Relaxed structures: I4/mcm TiSb2(112) on R-3m Pt3Te4(0001)

2 cells of TiSb2(112) on 7 of Pt3Te4(0001), with [1-31] along [41-50]; the film is strained by −3.0% and −4.5% in the plane and +3.6% along its normal. The learned potential PET-MAD placed the film on the substrate, for up to three pairs of terminations. DFT then relaxed up to 6 Å on each side of the interface, with the rest of the substrate held and the rest of the film rigid, and the same atoms of each slab alone.

The interface (21 Pt, 40 Sb, 28 Te and 20 Ti atoms), relaxed in r2SCAN+rVV10:
109
Lattice="-1.9985 10.3844 0 -7.9939 -6.923 0 0 0 38.4" pbc="T T F"
Te -8.005 -4.62 7.503
Te -6.007 -1.158 7.503
Te -2.01 -1.158 7.503
Te -8.005 2.303 7.503
Te -4.008 2.303 7.503
Te -6.007 5.765 7.503
Te -2.01 5.765 7.503
Pt -8.005 -2.314 8.908
Pt -4.008 -2.314 8.908
Pt -6.007 1.148 8.908
Pt -2.01 1.148 8.908
Pt -8.005 4.609 8.908
Pt -4.008 4.609 8.908
Pt -2.01 8.071 8.908
Te -6.007 -3.465 10.294
Te -8.005 -0.003 10.294
Te -4.008 -0.003 10.294
Te -0.011 -0.003 10.294
Te -6.007 3.458 10.294
Te -2.01 3.458 10.294
Te -4.008 6.92 10.294
Te -6.048 -1.215 12.936
Te -8.023 2.303 12.92
Te -5.974 5.739 12.93
Te -8.031 -4.615 13.027
Te -2.034 -1.089 12.971
Te -4.04 2.313 13.013
Te -2.034 5.829 13.043
Pt -3.988 -2.315 14.141
Pt -6.069 1.112 14.134
Pt -8.067 -2.313 14.229
Pt -2.041 1.195 14.242
Pt -8.007 4.59 14.156
Pt -3.983 4.613 14.244
Pt -2.033 8.181 14.199
Pt -6.04 -3.462 15.571
Pt -8.076 0.026 15.63
Pt -4.052 -0.002 15.589
Pt -6.02 3.382 15.588
Pt -0.024 0.08 15.712
Pt -3.929 6.988 15.682
Pt -2.034 3.446 15.802
Te -5.982 5.758 16.571
Te -6.045 -1.153 16.729
Te -2.108 -1.095 16.939
Te -8.044 2.296 16.871
Te -4.132 2.22 16.979
Te -1.972 5.763 17.03
Te -7.877 -4.561 17.076
Sb -6.249 5.054 19.319
Sb -2.111 8.494 19.294
Sb -5.21 -2.081 19.701
Sb -7.026 0.11 19.751
Ti -6.8 -4.422 19.947
Ti -2.703 -0.964 19.856
Sb -1.291 1.389 19.901
Ti -5.59 2.406 19.865
Sb -3.075 3.612 19.909
Ti -1.598 5.867 19.915
Sb -4.249 6.728 20.538
Sb -8.275 3.24 20.664
Sb -4.163 0.714 21.613
Sb -8.168 -2.702 21.674
Sb -5.17 -4.298 22.42
Sb -1.156 -0.859 22.404
Sb -9.296 0.478 22.415
Ti -6.75 1.557 22.45
Sb -5.326 3.941 22.421
Ti -7.729 -5.402 22.478
Ti -3.696 -1.968 22.452
Ti -2.785 5.055 22.484
Sb -6.328 -1.146 23.18
Sb -2.364 2.315 23.166
Sb -8.205 3.299 24.238
Sb -4.216 6.763 24.252
Sb -7.39 -3.904 24.989
Ti -4.829 -2.822 24.989
Sb -3.393 -0.442 24.989
Ti -7.783 0.596 24.989
Ti -0.832 0.64 24.989
Sb -5.219 1.678 24.984
Ti -3.786 4.058 24.989
Sb -1.222 5.14 24.984
Sb -6.396 4.867 25.749
Sb -2.399 8.329 25.749
Sb -6.294 -1.102 26.788
Sb -2.297 2.359 26.788
Sb -7.317 -6.196 27.513
Sb -3.32 -2.734 27.513
Sb -7.481 2.075 27.504
Sb -3.484 5.537 27.504
Ti -5.862 -3.813 27.558
Ti -1.865 -0.351 27.558
Ti -8.915 -0.284 27.557
Ti -4.918 3.178 27.557
Sb -8.475 -2.99 28.288
Sb -4.478 0.471 28.288
Sb -6.343 4.912 29.5
Sb -2.346 8.374 29.5
Ti -7.121 -4.736 29.942
Ti -3.124 -1.275 29.942
Ti -6.021 2.061 29.939
Ti -2.023 5.523 29.939
Sb -5.674 -2.455 30.374
Sb -7.553 -0.3 30.374
Sb -1.677 1.007 30.374
Sb -3.556 3.162 30.374
Sb -8.306 3.218 30.951
Sb -4.309 6.679 30.951

The strained slab of I4/mcm TiSb2(112) alone (40 Sb and 20 Ti atoms), relaxed in r2SCAN+rVV10:
60
Lattice="-1.9985 10.3844 0 -7.9939 -6.923 0 0 0 25.6" pbc="T T F"
Sb -6.372 4.916 6.837
Sb -2.375 8.377 6.837
Sb -7.015 0.193 7.45
Sb -3.018 3.655 7.45
Sb -5.146 -1.975 7.455
Sb -1.149 1.486 7.455
Ti -6.695 -4.334 7.835
Ti -2.698 -0.872 7.835
Ti -5.575 2.456 7.835
Ti -1.578 5.918 7.835
Sb -8.335 3.214 8.257
Sb -4.338 6.675 8.257
Sb -8.187 -2.715 9.516
Sb -4.19 0.747 9.516
Ti -7.774 -5.445 10.243
Ti -3.777 -1.984 10.243
Ti -6.837 1.538 10.237
Ti -2.84 5 10.238
Sb -5.199 -4.342 10.281
Sb -1.202 -0.881 10.281
Sb -9.377 0.468 10.283
Sb -5.38 3.93 10.283
Sb -6.39 -1.161 11.028
Sb -2.393 2.3 11.028
Sb -8.258 3.279 12.04
Sb -4.261 6.741 12.04
Sb -7.445 -3.925 12.8
Ti -4.884 -2.843 12.8
Sb -3.448 -0.463 12.8
Ti -7.838 0.575 12.801
Ti -0.887 0.619 12.8
Sb -5.274 1.658 12.796
Ti -3.841 4.037 12.801
Sb -1.277 5.119 12.796
Sb -6.451 4.846 13.561
Sb -2.454 8.308 13.561
Sb -6.349 -1.123 14.599
Sb -2.352 2.338 14.599
Sb -7.372 -6.217 15.325
Sb -3.375 -2.755 15.325
Sb -7.536 2.054 15.316
Sb -3.539 5.516 15.316
Ti -5.917 -3.833 15.37
Ti -1.92 -0.372 15.37
Ti -8.97 -0.305 15.369
Ti -4.973 3.157 15.369
Sb -8.53 -3.011 16.099
Sb -4.533 0.451 16.099
Sb -6.398 4.892 17.311
Sb -2.401 8.353 17.311
Ti -7.176 -4.757 17.753
Ti -3.179 -1.295 17.753
Ti -6.076 2.04 17.75
Ti -2.079 5.502 17.75
Sb -5.729 -2.475 18.186
Sb -7.608 -0.32 18.186
Sb -1.732 0.986 18.186
Sb -3.611 3.141 18.186
Sb -8.361 3.197 18.763
Sb -4.364 6.658 18.763

The interface (21 Pt, 40 Sb, 28 Te and 20 Ti atoms), relaxed in r2SCAN+rVV10:
109
Lattice="-1.9985 10.3844 0 -7.9939 -6.923 0 0 0 38.4" pbc="T T F"
Te -7.992 -4.618 7.546
Te -5.994 -1.156 7.546
Te -1.997 -1.156 7.546
Te -7.992 2.305 7.546
Te -3.995 2.305 7.546
Te -5.994 5.767 7.546
Te -1.997 5.767 7.546
Pt -7.992 -2.31 8.75
Pt -3.995 -2.31 8.75
Pt -5.993 1.151 8.75
Pt -1.996 1.151 8.75
Pt -7.992 4.613 8.75
Pt -3.995 4.613 8.75
Pt -1.996 8.074 8.75
Pt -5.992 -3.463 10.222
Pt -7.99 -0.001 10.222
Pt -3.993 -0.001 10.222
Pt -9.989 3.46 10.222
Pt -5.992 3.46 10.222
Pt -1.995 3.46 10.222
Pt -3.993 6.922 10.222
Te -7.989 -4.615 11.452
Te -5.991 -1.153 11.452
Te -1.994 -1.153 11.452
Te -7.989 2.308 11.452
Te -3.992 2.308 11.452
Te -5.991 5.77 11.452
Te -1.994 5.77 11.452
Te -8.045 -2.274 14.014
Te -7.948 4.661 14.005
Te -5.912 1.185 14.093
Te -2.075 1.177 14.118
Te -3.997 4.74 14.127
Te -2.066 8.085 14.051
Te -3.999 -2.246 14.169
Pt -6.044 -3.43 15.412
Pt -8.008 0.029 15.37
Pt -0.024 0.045 15.37
Pt -5.941 3.534 15.468
Pt -2.029 3.52 15.463
Pt -4.013 0.031 15.627
Pt -4.005 6.997 15.599
Te -7.98 2.364 16.614
Te -8.012 -4.595 16.731
Te -6.161 -1.199 16.91
Te -6.121 5.829 16.934
Te -1.962 5.808 16.883
Te -1.865 -1.058 17.039
Te -3.961 2.337 16.983
Sb -4.096 4.939 19.244
Sb -8.274 1.433 19.315
Sb -7.179 -5.651 19.714
Sb -1.025 3.455 19.763
Sb -3.274 -2.172 19.851
Ti -7.6 -1.169 19.86
Sb -5.064 0.039 19.874
Ti -3.586 2.299 19.872
Ti -6.689 5.855 19.855
Ti -2.787 9.33 19.913
Sb -6.237 3.155 20.48
Sb -2.28 6.591 20.669
Sb -6.146 -2.846 21.595
Sb -2.16 0.657 21.642
Ti -8.736 -2.011 22.442
Sb -7.311 0.377 22.393
Ti -4.771 1.489 22.443
Sb -9.158 2.514 22.393
Sb -3.291 3.834 22.385
Ti -7.683 4.845 22.417
Sb -5.146 5.957 22.393
Ti -3.729 8.339 22.45
Sb -8.311 -4.711 23.148
Sb -4.348 -1.248 23.137
Sb -6.203 3.194 24.215
Sb -2.203 6.652 24.221
Sb -5.384 -4.012 24.962
Sb -7.209 -1.891 24.956
Sb -1.386 -0.55 24.962
Ti -5.776 0.489 24.962
Sb -3.212 1.571 24.956
Ti -8.818 3.994 24.961
Ti -1.779 3.95 24.962
Ti -4.821 7.455 24.961
Sb -8.386 1.298 25.722
Sb -4.389 4.76 25.722
Sb -8.284 -4.671 26.76
Sb -4.287 -1.21 26.76
Ti -6.908 -0.391 27.53
Sb -5.474 1.968 27.477
Ti -9.851 3.003 27.53
Ti -2.911 3.07 27.53
Sb -7.308 4.081 27.485
Sb -1.477 5.429 27.477
Ti -5.854 6.464 27.53
Sb -3.311 7.542 27.485
Sb -6.468 -3.098 28.26
Sb -2.471 0.364 28.26
Sb -8.334 1.343 29.473
Sb -4.337 4.805 29.473
Ti -8.011 -1.508 29.911
Ti -4.014 1.954 29.911
Ti -7.112 5.541 29.914
Ti -3.115 9.002 29.914
Sb -7.664 -6.024 30.347
Sb -3.667 -2.562 30.347
Sb -5.546 -0.407 30.346
Sb -1.55 3.054 30.346
Sb -6.299 3.11 30.924
Sb -2.302 6.571 30.924

The interface (21 Pt, 40 Sb, 28 Te and 20 Ti atoms), relaxed in r2SCAN+rVV10:
109
Lattice="-1.9985 10.3844 0 -7.9939 -6.923 0 0 0 38.4" pbc="T T F"
Te -8.005 -4.62 6.914
Te -6.007 -1.158 6.914
Te -2.01 -1.158 6.914
Te -8.005 2.303 6.914
Te -4.008 2.303 6.914
Te -6.007 5.765 6.914
Te -2.01 5.765 6.914
Pt -8.005 -2.314 8.318
Pt -4.008 -2.314 8.318
Pt -6.007 1.148 8.318
Pt -2.01 1.148 8.318
Pt -8.005 4.609 8.318
Pt -4.008 4.609 8.318
Pt -2.01 8.071 8.318
Te -6.007 -3.465 9.704
Te -8.005 -0.003 9.704
Te -4.008 -0.003 9.704
Te -0.011 -0.003 9.704
Te -6.007 3.458 9.704
Te -2.01 3.458 9.704
Te -4.008 6.92 9.704
Te -8.012 2.285 12.348
Te -7.987 -4.631 12.382
Te -5.99 -1.151 12.377
Te -2.024 -1.153 12.387
Te -4.049 2.343 12.371
Te -1.996 5.739 12.368
Te -5.989 5.78 12.395
Pt -7.971 -2.314 13.598
Pt -4.002 -2.308 13.623
Pt -6.022 1.158 13.601
Pt -2.052 1.171 13.558
Pt -7.975 4.589 13.583
Pt -3.992 4.621 13.625
Pt -2.033 8.05 13.558
Pt -8.027 0.001 15.05
Pt -0.048 0.029 14.96
Pt -5.96 -3.517 15.067
Pt -4.028 0.019 15.086
Pt -5.982 3.476 15.099
Pt -1.956 3.462 15.05
Pt -4.006 6.895 15.1
Te -6.039 -1.219 16.212
Te -8.067 2.349 16.171
Te -7.973 -4.629 16.279
Te -2.023 -1.145 16.255
Te -3.91 2.32 16.326
Te -1.997 5.749 16.278
Te -5.986 5.767 16.382
Ti -3.242 0.378 18.488
Sb -0.494 0.142 18.795
Sb -5.726 1.35 18.795
Ti -8.256 2.146 18.885
Sb -4.871 -1.734 19.07
Sb -1.961 7.089 19.283
Sb -2.492 2.603 20.219
Sb -7.386 4.355 20.273
Sb -8.065 -1.862 21.061
Sb -2.204 -0.894 21.089
Sb -5.056 6.806 21.052
Ti -5.833 -3.374 21.152
Ti -4.406 0.725 21.225
Ti -2.831 5.257 21.16
Sb -7.223 0.803 21.259
Ti -9.434 2.51 21.319
Sb -8.021 -5.136 21.703
Sb -5.002 3.495 21.754
Sb -5.121 -1.34 22.993
Sb -2.137 7.316 23.001
Ti -7.236 -3.065 23.728
Ti -0.729 -0.355 23.735
Sb -2.939 1.299 23.728
Ti -5.708 1.369 23.738
Sb -7.93 3.035 23.742
Sb -2.003 3.938 23.694
Ti -4.236 5.587 23.724
Sb -7.003 5.676 23.678
Sb -2.835 -2.116 24.487
Sb -7.827 -0.384 24.494
Sb -7.93 -5.183 25.524
Sb -4.932 3.471 25.524
Sb -5.777 -2.572 26.314
Ti -8.539 -2.486 26.259
Ti -2.073 -0.014 26.279
Sb -4.838 0.068 26.279
Ti -7.069 1.717 26.279
Sb -2.78 6.082 26.314
Ti -5.541 6.168 26.259
Sb -1.84 8.722 26.279
Sb -2.639 2.693 26.977
Sb -7.635 4.424 26.977
Sb -2.752 -2.155 28.27
Sb -7.748 -0.424 28.27
Sb -0.569 0.514 28.729
Sb -5.565 2.245 28.729
Ti -4.94 -3.911 28.827
Ti -3.347 0.607 28.768
Ti -8.343 2.338 28.768
Ti -1.942 4.743 28.827
Sb -7.711 -3.734 28.861
Sb -4.713 4.92 28.861
Sb -5.344 -1.285 29.767
Sb -2.346 7.369 29.767
Sb -2.863 2.959 30.791
Sb -7.859 4.69 30.791
Ti -4.625 0.999 31.097
Ti -9.621 2.729 31.097
Sb -2.166 0.146 31.529
Sb -7.163 1.877 31.529

The strained slab of I4/mcm TiSb2(112) alone (40 Sb and 20 Ti atoms), relaxed in r2SCAN+rVV10:
60
Lattice="-1.9985 10.3844 0 -7.9939 -6.923 0 0 0 26.88" pbc="T T F"
Sb -0.595 -0.445 6.882
Sb -5.591 1.286 6.883
Ti -3.174 0.354 7.321
Ti -8.17 2.085 7.321
Sb -4.975 -1.576 7.625
Sb -1.977 7.078 7.625
Sb -2.488 2.657 8.691
Sb -7.484 4.388 8.691
Ti -5.902 -3.338 9.608
Sb -8.135 -1.812 9.567
Ti -2.904 5.316 9.608
Sb -5.138 6.842 9.568
Sb -2.263 -0.883 9.713
Sb -7.26 0.848 9.713
Ti -4.494 0.75 9.66
Ti -9.49 2.481 9.66
Sb -8.061 -5.128 10.165
Sb -5.063 3.526 10.165
Sb -5.165 -1.315 11.458
Sb -2.167 7.339 11.458
Sb -2.057 3.958 12.144
Sb -7.053 5.689 12.144
Ti -7.293 -3.066 12.167
Ti -0.755 -0.346 12.185
Sb -2.974 1.314 12.152
Ti -5.752 1.385 12.185
Sb -7.97 3.045 12.152
Ti -4.295 5.588 12.167
Sb -2.871 -2.104 12.938
Sb -7.867 -0.373 12.938
Sb -7.979 -5.17 13.973
Sb -4.981 3.484 13.973
Ti -8.589 -2.473 14.707
Ti -2.122 -0.001 14.727
Sb -4.888 0.081 14.727
Ti -7.119 1.73 14.727
Ti -5.591 6.181 14.707
Sb -1.89 8.735 14.727
Sb -5.827 -2.559 14.763
Sb -2.829 6.095 14.763
Sb -2.689 2.706 15.425
Sb -7.685 4.436 15.425
Sb -2.801 -2.142 16.718
Sb -7.798 -0.412 16.718
Sb -0.619 0.527 17.177
Ti -3.397 0.62 17.216
Sb -5.615 2.258 17.177
Ti -8.393 2.351 17.216
Ti -4.989 -3.898 17.275
Sb -7.76 -3.721 17.309
Ti -1.992 4.755 17.275
Sb -4.763 4.933 17.309
Sb -5.393 -1.272 18.215
Sb -2.396 7.382 18.215
Sb -2.912 2.972 19.239
Sb -7.909 4.703 19.239
Ti -4.674 1.011 19.545
Ti -9.671 2.742 19.545
Sb -2.216 0.159 19.977
Sb -7.212 1.89 19.977
